Relaxed structures from a DFT study of these cases:
- Co (P63/mmc)
- pseudomorphic Co on Ti(0001)

They can include metastable forms and reference structures, such as a clean host or a free molecule. Learned potentials proposed many of the starting structures, and made any amorphous part.

Whole layers (CoTi8, net moment 0.4 μB), relaxed in r2SCAN+rVV10 with the first 2 atoms held:
9
Lattice="2.928 0 0 1.464 2.5357 0 0 0 38.2" pbc="T T F"
Ti 0 0 2
Ti 2.928 1.691 4.313
Ti 1.464 2.53 6.679
Ti 2.928 1.679 8.989
Ti 1.464 2.52 11.294
Ti 2.928 1.671 13.622
Ti 1.464 2.513 15.923
Ti 2.928 1.667 18.27
Co 1.464 2.512 20.032

Whole layers (CoTi8, net moment 0.2 μB), relaxed in r2SCAN+rVV10 with the first 2 atoms held:
9
Lattice="2.928 0 0 1.464 2.5357 0 0 0 38.2" pbc="T T F"
Ti 0 0 2
Ti 2.928 1.691 4.313
Ti 2.928 0.002 6.682
Ti 2.928 1.693 8.986
Ti 2.928 0.003 11.3
Ti 2.928 1.694 13.616
Ti 2.928 0.004 15.93
Ti 2.928 1.695 18.294
Co 1.464 0.851 20.062

Whole layers (CoTi8, net moment 0.2 μB), relaxed in PBEsol with the first 2 atoms held:
9
Lattice="2.9011 0 0 1.4506 2.5124 0 0 0 37.8489" pbc="T T F"
Ti 0 0 1.982
Ti 2.901 1.675 4.273
Ti 1.451 2.509 6.596
Ti 2.901 1.669 8.887
Ti 1.451 2.505 11.185
Ti 2.901 1.666 13.477
Ti 1.451 2.502 15.766
Ti 2.901 1.664 18.127
Co 1.451 2.501 19.766

Whole layers (CoTi8, net moment 1.6 μB), relaxed in rev-vdW-DF2 with the first 2 atoms held:
9
Lattice="2.9159 0 0 1.458 2.5253 0 0 0 38.0422" pbc="T T F"
Ti 0 0 1.992
Ti 2.916 1.683 4.295
Ti 1.458 2.523 6.631
Ti 2.916 1.68 8.935
Ti 1.458 2.52 11.244
Ti 2.916 1.678 13.549
Ti 1.458 2.519 15.853
Ti 2.916 1.677 18.216
Co 1.458 2.519 19.886

Whole layers (CoTi8, net moment 0.2 μB), relaxed in RPBE with the first 2 atoms held:
9
Lattice="2.9669 0 0 1.4835 2.5694 0 0 0 38.7077" pbc="T T F"
Ti 0 0 2.027
Ti 2.967 1.713 4.37
Ti 2.967 0.001 6.75
Ti 2.967 1.715 9.095
Ti 2.967 0.003 11.441
Ti 2.967 1.717 13.795
Ti 2.967 0.004 16.132
Ti 2.967 1.717 18.533
Co 2.967 0.004 20.261

Whole layers (Co2Ti8, net moment 2.7 μB), relaxed in r2SCAN+rVV10 with the first 2 atoms held:
10
Lattice="2.928 0 0 1.464 2.5357 0 0 0 38.2" pbc="T T F"
Ti 0 0 2
Ti 2.928 1.691 4.313
Ti 2.928 0.002 6.68
Ti 2.928 1.694 8.985
Ti 2.928 0.005 11.302
Ti 2.928 1.697 13.607
Ti 2.928 0.008 15.948
Ti 2.928 1.699 18.234
Co 2.928 0.008 20.199
Co 1.464 0.854 21.881

Whole layers (Co2Ti8, net moment 2.4 μB), relaxed in r2SCAN+rVV10 with the first 2 atoms held:
10
Lattice="2.928 0 0 1.464 2.5357 0 0 0 38.2" pbc="T T F"
Ti 0 0 2
Ti 2.928 1.691 4.313
Ti 2.928 0.002 6.679
Ti 2.928 1.694 8.985
Ti 2.928 0.003 11.302
Ti 2.928 1.694 13.608
Ti 2.928 0.007 15.948
Ti 2.928 1.687 18.25
Co 2.928 0.033 20.142
Co 2.928 1.709 21.784

Whole layers (Co2Ti8, net moment 2.4 μB), relaxed in PBEsol with the first 2 atoms held:
10
Lattice="2.9011 0 0 1.4506 2.5124 0 0 0 37.8489" pbc="T T F"
Ti 0 0 1.982
Ti 2.901 1.675 4.273
Ti 1.451 2.512 6.595
Ti 2.901 1.674 8.887
Ti 1.451 2.511 11.184
Ti 2.901 1.673 13.47
Ti 1.451 2.51 15.785
Ti 2.901 1.672 18.08
Co 1.451 2.509 19.925
Co 2.901 1.672 21.537

Whole layers (Co2Ti8, net moment 2.5 μB), relaxed in rev-vdW-DF2 with the first 2 atoms held:
10
Lattice="2.9159 0 0 1.458 2.5253 0 0 0 38.0422" pbc="T T F"
Ti 0 0 1.992
Ti 2.916 1.683 4.295
Ti 1.458 2.522 6.631
Ti 2.916 1.677 8.936
Ti 1.458 2.517 11.246
Ti 2.916 1.674 13.544
Ti 1.458 2.515 15.874
Ti 2.916 1.673 18.177
Co 1.458 2.514 20.04
Co 2.916 1.672 21.678

Whole layers (Co2Ti8, net moment 2.3 μB), relaxed in RPBE with the first 2 atoms held:
10
Lattice="2.9669 0 0 1.4835 2.5694 0 0 0 38.7077" pbc="T T F"
Ti 0 0 2.027
Ti 2.967 1.713 4.37
Ti 2.967 0.004 6.751
Ti 2.967 1.72 9.093
Ti 2.967 0.01 11.447
Ti 2.967 1.725 13.784
Ti 2.967 0.013 16.163
Ti 2.967 1.727 18.499
Co 2.967 0.008 20.424
Co 2.967 1.721 22.081

Whole layers (Co3Ti8, net moment 4.3 μB), relaxed in r2SCAN+rVV10 with the first 2 atoms held:
11
Lattice="2.928 0 0 1.464 2.5357 0 0 0 38.2" pbc="T T F"
Ti 0 0 2
Ti 2.928 1.691 4.313
Ti 1.464 2.534 6.683
Ti 2.928 1.688 8.987
Ti 1.464 2.532 11.3
Ti 2.928 1.686 13.616
Ti 1.464 2.53 15.927
Ti 2.928 1.688 18.259
Co 1.464 2.502 20.083
Co 2.928 1.662 21.836
Co 1.464 2.522 23.455

Whole layers (Co3Ti8, net moment 4.3 μB), relaxed in r2SCAN+rVV10 with the first 2 atoms held:
11
Lattice="2.928 0 0 1.464 2.5357 0 0 0 38.2" pbc="T T F"
Ti 0 0 2
Ti 2.928 1.691 4.313
Ti 0 0 6.683
Ti 2.928 1.691 8.988
Ti 0 0 11.3
Ti 2.928 1.69 13.619
Ti 0 0 15.926
Ti 2.928 1.69 18.263
Co 0 0 20.075
Co 2.928 1.691 21.866
Co 1.464 0.846 23.462

Whole layers (Co3Ti8, net moment 4.2 μB), relaxed in PBEsol with the first 2 atoms held:
11
Lattice="2.9011 0 0 1.4506 2.5124 0 0 0 37.8489" pbc="T T F"
Ti 0 0 1.982
Ti 2.901 1.675 4.273
Ti 0 0 6.597
Ti 2.901 1.675 8.891
Ti 0 0 11.183
Ti 2.901 1.675 13.481
Ti 0 0 15.773
Ti 2.901 1.675 18.085
Co 0 0 19.827
Co 2.901 1.675 21.609
Co 1.451 0.838 23.173

Whole layers (Co3Ti8, net moment 4.3 μB), relaxed in rev-vdW-DF2 with the first 2 atoms held:
11
Lattice="2.9159 0 0 1.458 2.5253 0 0 0 38.0422" pbc="T T F"
Ti 0 0 1.992
Ti 2.916 1.683 4.295
Ti 0 0 6.631
Ti 2.916 1.683 8.937
Ti 0 0 11.24
Ti 2.916 1.683 13.55
Ti 0 0 15.856
Ti 2.916 1.683 18.175
Co 0 0 19.934
Co 2.916 1.684 21.739
Co 1.458 0.841 23.324

Whole layers (Co3Ti8, net moment 4.1 μB), relaxed in RPBE with the first 2 atoms held:
11
Lattice="2.9669 0 0 1.4835 2.5694 0 0 0 38.7077" pbc="T T F"
Ti 0 0 2.027
Ti 2.967 1.713 4.37
Ti 0 0 6.751
Ti 2.967 1.713 9.095
Ti 0 0.001 11.441
Ti 2.967 1.714 13.793
Ti 2.967 0.001 16.137
Ti 2.967 1.714 18.503
Co 2.967 0.001 20.316
Co 2.967 1.714 22.161
Co 1.484 0.858 23.774

Whole layers (CoTi8, net moment 1.2 μB), relaxed in r2SCAN+rVV10 with the first 2 atoms held:
9
Lattice="2.928 0 0 1.464 2.5357 0 0 0 38.2" pbc="T T F"
Ti 0 0 2
Ti 2.928 1.691 4.313
Ti 2.928 0.002 6.679
Ti 2.928 1.694 8.991
Ti 2.928 0.004 11.294
Ti 2.928 1.696 13.632
Ti 2.928 0.005 15.929
Co 2.928 1.696 17.827
Ti 2.928 0.006 19.478

Whole layers (CoTi8, net moment 4.4 μB), relaxed in r2SCAN+rVV10 with the first 2 atoms held:
9
Lattice="2.928 0 0 1.464 2.5357 0 0 0 38.2" pbc="T T F"
Ti 0 0 2
Ti 2.928 1.691 4.313
Ti 0 0 6.679
Ti 2.928 1.691 8.991
Ti 0 0 11.294
Ti 2.928 1.69 13.636
Ti 1.464 2.535 15.925
Co 2.928 1.69 17.852
Ti 1.464 0.845 19.737

Whole layers (CoTi8, net moment 0.7 μB), relaxed in PBEsol with the first 2 atoms held:
9
Lattice="2.9011 0 0 1.4506 2.5124 0 0 0 37.8489" pbc="T T F"
Ti 0 0 1.982
Ti 2.901 1.675 4.273
Ti 2.901 0.001 6.596
Ti 2.901 1.676 8.892
Ti 2.901 0.001 11.178
Ti 2.901 1.677 13.493
Ti 2.901 0.002 15.775
Co 2.901 1.677 17.687
Ti 2.901 0.002 19.259

Whole layers (CoTi8, net moment 0.6 μB), relaxed in rev-vdW-DF2 with the first 2 atoms held:
9
Lattice="2.9159 0 0 1.458 2.5253 0 0 0 38.0422" pbc="T T F"
Ti 0 0 1.992
Ti 2.916 1.683 4.295
Ti 0 0 6.631
Ti 2.916 1.683 8.941
Ti 0 0 11.238
Ti 2.916 1.683 13.568
Ti 0 0 15.858
Co 2.916 1.683 17.787
Ti 0 0 19.375

Whole layers (CoTi8, net moment 1.1 μB), relaxed in RPBE with the first 2 atoms held:
9
Lattice="2.9669 0 0 1.4835 2.5694 0 0 0 38.7077" pbc="T T F"
Ti 0 0 2.027
Ti 2.967 1.713 4.37
Ti 1.483 2.567 6.75
Ti 2.967 1.709 9.099
Ti 1.483 2.564 11.436
Ti 2.967 1.706 13.812
Ti 1.483 2.562 16.139
Co 2.967 1.705 18.095
Ti 1.483 2.562 19.699
